Relaxed crystal structures

Rb2ZnGeTe4 (I-42m), relaxed in HSE06+D3:
{"group": "I-42m", "cell": {"a": 8.538, "c": 6.919}, "sites": [["Rb", "4c", 0, 0.5, 0], ["Zn", "2a", 0, 0, 0], ["Ge", "2b", 0, 0, 0.5], ["Te", "8i", 0.1643, 0.1643, 0.2597]]}

InGeTe3 (P-31m), relaxed in HSE06+D3:
{"group": "P-31m", "cell": {"a": 7.039, "c": 6.923}, "sites": [["In", "2c", "1/3", "2/3", 0], ["Ge", "2e", 0, 0, 0.1725], ["Te", "6k", 0.3488, 0, 0.2733]]}

InGeTe3 (R-3), relaxed in HSE06+D3:
{"group": "R-3", "cell": {"a": 7.036, "c": 20.631}, "sites": [["In", "6c", 0, 0, 0.334], ["Ge", "6c", 0, 0, 0.058], ["Te", "18f", -0.0026, 0.3482, 0.0916]]}
